Relaxed crystal structures

Ti2Te3I (P-3m1), relaxed in r2SCAN+rVV10:
{"group": "P-3m1", "cell": {"a": 7.646, "c": 6.756}, "sites": [["Ti", "1a", 0, 0, 0], ["Ti", "3e", 0.5, 0, 0], ["Te", "6i", 0.1671, 0.8329, 0.2487], ["I", "2d", "2/3", "1/3", 0.2588]]}

TiNbTe4 (P3m1), relaxed in r2SCAN+rVV10:
{"group": "P3m1", "cell": {"a": 3.728, "c": 13.959}, "sites": [["Ti", "1a", 0, 0, 0], ["Te", "1b", "1/3", "2/3", 0.1237], ["Te", "1c", "2/3", "1/3", 0.8761], ["Nb", "1b", "1/3", "2/3", 0.501], ["Te", "1a", 0, 0, 0.3706], ["Te", "1a", 0, 0, 0.6309]]}

TiNbTe2Se2 (P2/m), relaxed in r2SCAN+rVV10:
{"group": "P2/m", "cell": {"a": 6.263, "b": 3.587, "c": 6.575, "beta": 87.83}, "sites": [["Ti", "1a", 0, 0, 0], ["Nb", "1e", 0.5, 0.5, 0], ["Te", "2m", 0.3171, 0, 0.2823], ["Se", "2n", 0.8282, 0.5, 0.2304]]}
